Relaxed structures from a DFT study of interstitial N at the (211) twin boundary in C11b WSi2

They can include metastable forms and reference structures, such as a clean host or a free molecule. Learned potentials proposed many of the starting structures, and made any amorphous part.

A slab (NSi108W54), relaxed in r2SCAN with the first 27 atoms held:
163
Lattice="9.3358 3.9674 0 -2.8725 7.9348 0 0 0 38.05" pbc="T T F"
Si 0.029 4.459 16.328
Si 7.211 4.459 16.328
Si 2.183 8.426 16.328
W 5.057 3.091 16.752
W 0.03 7.058 16.752
W 7.212 7.058 16.752
Si 2.868 1.698 17.099
Si 5.023 5.665 17.099
Si 7.177 9.633 17.099
W 0.805 2.892 18.322
Si 3.208 4.113 18.301
Si 0.98 5.388 18.327
Si 8.161 5.387 18.327
W 2.959 6.859 18.322
Si -1.819 8.081 18.301
Si 5.363 8.081 18.301
Si 3.134 9.355 18.327
W 5.113 10.826 18.322
Si 2.838 1.694 19.545
Si 4.993 5.662 19.545
Si 7.147 9.629 19.545
W 5.024 3.082 19.888
W -0.003 7.05 19.888
W 7.179 7.05 19.888
Si 0.002 4.45 20.311
Si 7.183 4.449 20.311
Si 2.156 8.417 20.311
Si 1.235 6.332 6.493
Si 8.416 6.332 6.493
Si 3.39 10.3 6.493
W -0.725 4.819 7.056
W 6.456 4.819 7.056
W 1.429 8.787 7.056
Si 4.274 3.494 7.412
Si -0.753 7.462 7.412
Si 6.428 7.462 7.412
Si 2.178 2.005 7.845
Si 4.332 5.973 7.845
Si 6.487 9.94 7.845
W 0.004 0.66 8.36
W 2.158 4.627 8.36
W 4.313 8.595 8.36
Si 0.028 3.203 8.729
Si 7.209 3.202 8.729
Si 2.182 7.17 8.729
Si 0.005 5.776 9.273
Si 7.186 5.776 9.273
Si 2.159 9.743 9.273
W 5.041 4.364 9.783
W 0.014 8.332 9.783
W 7.196 8.332 9.783
Si 2.884 2.96 10.197
Si -2.143 6.928 10.197
Si 5.039 6.928 10.197
Si 0.731 1.537 10.644
Si 2.886 5.504 10.644
Si 5.04 9.472 10.644
W 0.737 4.106 11.154
W 7.919 4.106 11.154
W 2.892 8.074 11.154
Si 5.769 2.704 11.621
Si 0.742 6.672 11.621
Si 7.923 6.672 11.621
Si -1.421 5.253 12.089
Si 5.761 5.253 12.089
Si 0.734 9.22 12.089
W 3.608 3.849 12.566
W -1.419 7.816 12.566
W 5.763 7.816 12.566
Si 1.462 2.45 13.046
Si 3.616 6.418 13.046
Si 5.771 10.385 13.046
Si 1.448 4.995 13.47
Si 8.629 4.995 13.47
Si 3.602 8.962 13.47
W -0.699 3.582 13.981
W 6.483 3.582 13.981
W 1.456 7.549 13.981
Si 4.332 2.186 14.457
Si -0.694 6.153 14.457
Si 6.487 6.153 14.457
Si 4.301 4.723 14.888
Si -0.726 8.69 14.888
Si 6.455 8.69 14.888
W 2.158 3.326 15.371
W 4.312 7.293 15.371
W 6.467 11.26 15.372
Si 0.05 1.916 15.87
Si 2.204 5.884 15.87
Si 4.358 9.851 15.87
Si 0.023 1.91 20.769
Si 2.177 5.877 20.769
Si 4.332 9.844 20.769
W 2.13 3.317 21.282
W 4.284 7.284 21.282
W 6.438 11.252 21.282
Si 4.271 4.712 21.75
Si -0.756 8.68 21.75
Si 6.425 8.68 21.75
Si 4.303 2.176 22.183
Si -0.724 6.144 22.183
Si 6.457 6.144 22.184
W -0.731 3.572 22.659
W 6.448 3.571 22.659
W 1.421 7.539 22.659
Si 1.415 4.989 23.166
Si 8.597 4.989 23.167
Si 3.569 8.956 23.169
Si 1.431 2.444 23.588
Si 3.585 6.412 23.59
Si 5.741 10.379 23.588
W 3.581 3.842 24.091
W -1.445 7.81 24.091
W 5.735 7.809 24.088
Si -1.452 5.239 24.56
Si 5.73 5.239 24.56
Si 0.704 9.207 24.56
Si 5.731 2.7 25.029
Si 0.706 6.667 25.027
Si 7.885 6.667 25.026
W 0.704 4.1 25.481
W 7.882 4.101 25.481
W 2.852 8.066 25.483
Si 0.707 1.537 25.961
Si 2.86 5.505 25.962
Si 5.013 9.471 25.959
Si 2.861 2.955 26.433
Si -2.166 6.918 26.43
Si 5.014 6.922 26.431
W 5.008 4.355 26.902
W -0.002 8.326 26.916
W 7.163 8.325 26.897
Si -0.017 5.744 27.401
Si 7.163 5.756 27.406
Si 2.135 9.727 27.41
Si -0.026 3.207 27.861
Si 7.159 3.21 27.859
Si 2.127 7.182 27.879
W -0.016 0.647 28.266
W 2.141 4.614 28.283
W 4.27 8.587 28.268
Si 2.115 2.063 28.768
Si 4.285 6.032 28.777
Si 6.425 9.986 28.783
Si 4.306 3.469 29.311
Si -0.757 7.385 29.263
Si 6.468 7.418 29.317
W -0.743 4.87 29.678
W 6.441 4.88 29.675
W 1.386 8.844 29.779
Si 1.419 6.206 30.235
Si 3.605 10.205 30.219
Si -0.722 2.252 30.256
Si 1.37 3.755 30.649
Si 3.549 7.707 30.62
Si 8.551 3.764 30.665
W 1.479 1.062 30.974
W 3.569 5.115 31.003
W 5.698 9.032 30.998
Si -1.702 6.518 31.553
Si 5.563 6.576 31.553
Si 3.678 2.815 31.706
N 0.437 9.092 31.768

A slab (NSi108W54), relaxed in r2SCAN with the first 27 atoms held:
163
Lattice="9.3358 3.9674 0 -2.8725 7.9348 0 0 0 38.05" pbc="T T F"
Si 0.029 4.459 16.328
Si 7.211 4.459 16.328
Si 2.183 8.426 16.328
W 5.057 3.091 16.752
W 0.03 7.058 16.752
W 7.212 7.058 16.752
Si 2.868 1.698 17.099
Si 5.023 5.665 17.099
Si 7.177 9.633 17.099
W 0.805 2.892 18.322
Si 3.208 4.113 18.301
Si 0.98 5.388 18.327
Si 8.161 5.387 18.327
W 2.959 6.859 18.322
Si -1.819 8.081 18.301
Si 5.363 8.081 18.301
Si 3.134 9.355 18.327
W 5.113 10.826 18.322
Si 2.838 1.694 19.545
Si 4.993 5.662 19.545
Si 7.147 9.629 19.545
W 5.024 3.082 19.888
W -0.003 7.05 19.888
W 7.179 7.05 19.888
Si 0.002 4.45 20.311
Si 7.183 4.449 20.311
Si 2.156 8.417 20.311
N -0.483 3.545 5.512
Si 8.431 6.087 6.377
Si 3.384 10.294 6.494
Si 1.331 6.317 6.582
W -0.666 4.716 6.923
W 6.411 4.826 7.047
W 1.424 8.784 7.066
Si 4.265 3.478 7.424
Si -0.749 7.437 7.38
Si 6.393 7.452 7.431
Si 2.176 2.003 7.835
Si 6.495 9.922 7.794
Si 4.311 5.98 7.859
W 0.019 0.653 8.351
W 2.167 4.634 8.379
W 4.314 8.598 8.362
Si 0.028 3.196 8.712
Si 7.208 3.207 8.716
Si 2.187 7.181 8.765
Si 0.006 5.774 9.296
Si 7.193 5.772 9.266
Si 2.159 9.745 9.276
W 5.045 4.364 9.79
W 0.007 8.325 9.773
W 7.198 8.337 9.773
Si 2.88 2.956 10.201
Si -2.151 6.922 10.189
Si 5.041 6.926 10.203
Si 0.726 1.533 10.639
Si 5.042 9.474 10.641
Si 2.889 5.502 10.655
W 0.739 4.103 11.158
W 7.914 4.109 11.151
W 2.89 8.075 11.159
Si 5.769 2.705 11.623
Si 0.74 6.672 11.625
Si 7.925 6.674 11.616
Si -1.42 5.252 12.085
Si 5.761 5.253 12.091
Si 0.732 9.217 12.088
W 3.609 3.845 12.569
W -1.419 7.814 12.566
W 5.763 7.818 12.564
Si 1.462 2.449 13.048
Si 5.772 10.385 13.046
Si 3.618 6.417 13.051
Si 1.446 4.993 13.47
Si 8.628 4.995 13.467
Si 3.603 8.963 13.473
W -0.7 3.58 13.982
W 6.484 3.581 13.982
W 1.456 7.548 13.982
Si 4.333 2.186 14.457
Si -0.695 6.153 14.457
Si 6.488 6.154 14.457
Si 4.301 4.722 14.89
Si -0.726 8.689 14.888
Si 6.456 8.69 14.888
W 2.158 3.326 15.371
W 4.313 7.293 15.372
W 6.467 11.26 15.371
Si 0.049 1.917 15.869
Si 2.204 5.883 15.871
Si 4.359 9.852 15.871
Si 0.023 1.909 20.77
Si 2.177 5.877 20.77
Si 4.332 9.844 20.77
W 2.13 3.316 21.281
W 4.284 7.284 21.281
W 6.439 11.251 21.281
Si 4.271 4.712 21.751
Si -0.756 8.68 21.751
Si 6.426 8.68 21.751
Si 4.303 2.175 22.185
Si -0.724 6.143 22.185
Si 6.457 6.143 22.184
W -0.732 3.571 22.658
W 6.449 3.571 22.658
W 1.422 7.538 22.658
Si 1.415 4.988 23.168
Si 8.597 4.988 23.168
Si 3.57 8.956 23.168
Si 1.432 2.443 23.59
Si 3.586 6.41 23.59
Si 5.74 10.378 23.59
W 3.581 3.841 24.089
W -1.446 7.808 24.089
W 5.735 7.808 24.089
Si -1.451 5.239 24.562
Si 5.731 5.239 24.562
Si 0.704 9.206 24.562
Si 5.732 2.698 25.029
Si 0.705 6.666 25.029
Si 7.886 6.666 25.029
W 0.702 4.099 25.479
W 7.883 4.099 25.479
W 2.856 8.067 25.479
Si 0.706 1.535 25.962
Si 2.861 5.502 25.962
Si 5.015 9.47 25.962
Si 2.863 2.952 26.435
Si -2.164 6.919 26.435
Si 5.017 6.919 26.435
W 5.016 4.355 26.901
W -0.011 8.322 26.901
W 7.17 8.322 26.901
Si -0.02 5.753 27.41
Si 7.161 5.753 27.41
Si 2.134 9.72 27.41
Si -0.021 3.21 27.859
Si 7.161 3.21 27.859
Si 2.134 7.178 27.859
W -0.019 0.646 28.269
W 2.135 4.614 28.269
W 4.29 8.581 28.269
Si 2.126 2.058 28.783
Si 4.28 6.025 28.783
Si 6.435 9.992 28.783
Si 4.305 3.452 29.323
Si -0.722 7.419 29.323
Si 6.459 7.419 29.323
W -0.747 4.877 29.695
W 6.435 4.877 29.695
W 1.408 8.845 29.695
Si -0.728 2.254 30.211
Si 1.427 6.222 30.211
Si 3.581 10.189 30.211
Si 1.368 3.743 30.641
Si 8.55 3.743 30.641
Si 3.523 7.71 30.641
W 1.396 1.1 30.997
W 3.55 5.068 30.997
W 5.705 9.035 30.997
Si 3.357 2.613 31.56
Si -1.67 6.581 31.56
Si 5.511 6.581 31.56

A slab (NSi108W54), relaxed in r2SCAN with the first 27 atoms held:
163
Lattice="9.3358 3.9674 0 -2.8725 7.9348 0 0 0 38.05" pbc="T T F"
Si 0.029 4.459 16.328
Si 7.211 4.459 16.328
Si 2.183 8.426 16.328
W 5.057 3.091 16.752
W 0.03 7.058 16.752
W 7.212 7.058 16.752
Si 2.868 1.698 17.099
Si 5.023 5.665 17.099
Si 7.177 9.633 17.099
W 0.805 2.892 18.322
Si 3.208 4.113 18.301
Si 0.98 5.388 18.327
Si 8.161 5.387 18.327
W 2.959 6.859 18.322
Si -1.819 8.081 18.301
Si 5.363 8.081 18.301
Si 3.134 9.355 18.327
W 5.113 10.826 18.322
Si 2.838 1.694 19.545
Si 4.993 5.662 19.545
Si 7.147 9.629 19.545
W 5.024 3.082 19.888
W -0.003 7.05 19.888
W 7.179 7.05 19.888
Si 0.002 4.45 20.311
Si 7.183 4.449 20.311
Si 2.156 8.417 20.311
N 7.389 5.453 5.506
Si -0.705 2.348 6.4
Si 1.235 6.302 6.501
Si 3.354 10.202 6.624
W 6.47 4.821 6.954
W 1.396 8.767 7.039
W -0.723 4.797 7.061
Si 4.234 3.523 7.356
Si -0.764 7.447 7.413
Si 6.435 7.524 7.433
Si 2.174 2.013 7.84
Si 4.325 5.984 7.813
Si 6.493 9.96 7.846
W 0.011 0.672 8.361
W 2.163 4.634 8.368
W 4.326 8.592 8.382
Si 2.177 7.173 8.735
Si 0.029 3.211 8.77
Si 7.237 3.204 8.752
Si 0.002 5.776 9.271
Si 7.18 5.774 9.253
Si 2.156 9.74 9.256
W 5.048 4.366 9.76
W 0.009 8.33 9.779
W 7.191 8.329 9.787
Si 2.883 2.958 10.192
Si -2.141 6.922 10.205
Si 5.034 6.921 10.209
Si 0.725 1.531 10.645
Si 2.886 5.505 10.643
Si 5.037 9.47 10.66
W 0.733 4.104 11.154
W 7.914 4.104 11.163
W 2.885 8.072 11.157
Si 5.77 2.704 11.617
Si 0.738 6.672 11.621
Si 7.921 6.669 11.623
Si -1.421 5.25 12.095
Si 5.762 5.251 12.084
Si 0.731 9.217 12.084
W 3.61 3.848 12.555
W -1.417 7.813 12.571
W 5.761 7.814 12.569
Si 1.463 2.45 13.046
Si 3.614 6.417 13.046
Si 5.771 10.386 13.049
Si 1.448 4.994 13.472
Si 8.63 4.993 13.472
Si 3.601 8.961 13.472
W -0.699 3.58 13.982
W 6.48 3.58 13.983
W 1.456 7.548 13.981
Si 4.333 2.185 14.455
Si -0.695 6.154 14.458
Si 6.486 6.152 14.458
Si 4.301 4.721 14.887
Si -0.726 8.689 14.889
Si 6.455 8.689 14.891
W 2.159 3.325 15.369
W 4.312 7.292 15.371
W 6.467 11.26 15.373
Si 0.051 1.916 15.872
Si 2.204 5.883 15.871
Si 4.357 9.852 15.87
Si 0.023 1.909 20.77
Si 2.178 5.877 20.77
Si 4.332 9.844 20.77
W 2.13 3.316 21.281
W 4.285 7.284 21.281
W 6.439 11.251 21.281
Si 4.271 4.712 21.751
Si -0.756 8.68 21.751
Si 6.426 8.68 21.751
Si 4.303 2.175 22.185
Si -0.724 6.143 22.185
Si 6.457 6.143 22.185
W -0.732 3.571 22.658
W 6.45 3.571 22.658
W 1.423 7.538 22.658
Si 1.416 4.988 23.168
Si 8.597 4.988 23.168
Si 3.57 8.956 23.168
Si 1.432 2.443 23.59
Si 3.587 6.41 23.59
Si 5.741 10.378 23.59
W 3.581 3.841 24.089
W -1.445 7.808 24.089
W 5.736 7.808 24.089
Si -1.45 5.238 24.562
Si 5.732 5.238 24.562
Si 0.704 9.206 24.562
Si 5.733 2.698 25.029
Si 0.706 6.665 25.029
Si 7.887 6.665 25.029
W 0.703 4.099 25.48
W 7.884 4.099 25.48
W 2.857 8.066 25.48
Si 0.707 1.535 25.963
Si 2.862 5.502 25.963
Si 5.016 9.47 25.963
Si 2.864 2.951 26.435
Si -2.163 6.919 26.435
Si 5.018 6.919 26.435
W 5.017 4.355 26.901
W -0.01 8.322 26.901
W 7.171 8.322 26.901
Si -0.019 5.752 27.411
Si 7.162 5.753 27.411
Si 2.136 9.72 27.41
Si -0.019 3.21 27.86
Si 7.162 3.21 27.86
Si 2.135 7.177 27.86
W -0.018 0.646 28.269
W 2.136 4.613 28.269
W 4.291 8.581 28.269
Si 2.127 2.057 28.783
Si 4.282 6.025 28.783
Si 6.436 9.992 28.783
Si 4.306 3.452 29.323
Si -0.721 7.419 29.323
Si 6.461 7.419 29.323
W -0.745 4.877 29.695
W 6.436 4.877 29.695
W 1.409 8.845 29.695
Si -0.726 2.254 30.211
Si 1.428 6.221 30.211
Si 3.582 10.189 30.211
Si 1.37 3.743 30.641
Si 8.551 3.743 30.641
Si 3.524 7.71 30.641
W 1.397 1.1 30.997
W 3.552 5.067 30.997
W 5.706 9.035 30.997
Si 3.358 2.613 31.56
Si -1.668 6.58 31.56
Si 5.513 6.58 31.56
